Relaxed crystal structures

Rb2ScGaCl6 (Fm-3m), relaxed in r2SCAN+rVV10:
{"group": "Fm-3m", "cell": {"a": 10.561}, "sites": [["Ga", "4a", 0, 0, 0], ["Rb", "8c", 0.25, 0.25, 0.25], ["Sc", "4b", 0.5, 0.5, 0.5], ["Cl", "24e", 0.2657, 0, 0]]}

Rb2CuScCl6 (Fm-3m), relaxed in r2SCAN+rVV10:
{"group": "Fm-3m", "cell": {"a": 9.957}, "sites": [["Cu", "4a", 0, 0, 0], ["Rb", "8c", 0.25, 0.25, 0.25], ["Sc", "4b", 0.5, 0.5, 0.5], ["Cl", "24e", 0.2506, 0, 0]]}

Rb2AuScCl6 (Fm-3m), relaxed in r2SCAN+rVV10:
{"group": "Fm-3m", "cell": {"a": 10.299}, "sites": [["Au", "4a", 0, 0, 0], ["Rb", "8c", 0.25, 0.25, 0.25], ["Sc", "4b", 0.5, 0.5, 0.5], ["Cl", "24e", 0.2596, 0, 0]]}

Rb2ScGaCl6 (I4/m), relaxed in r2SCAN+rVV10:
{"group": "I4/m", "cell": {"a": 7.315, "c": 10.819}, "sites": [["Rb", "4d", 0, 0.5, 0.25], ["Sc", "2a", 0, 0, 0], ["Ga", "2b", 0, 0, 0.5], ["Cl", "4e", 0, 0, 0.2313], ["Cl", "8h", 0.1684, 0.2942, 0]]}
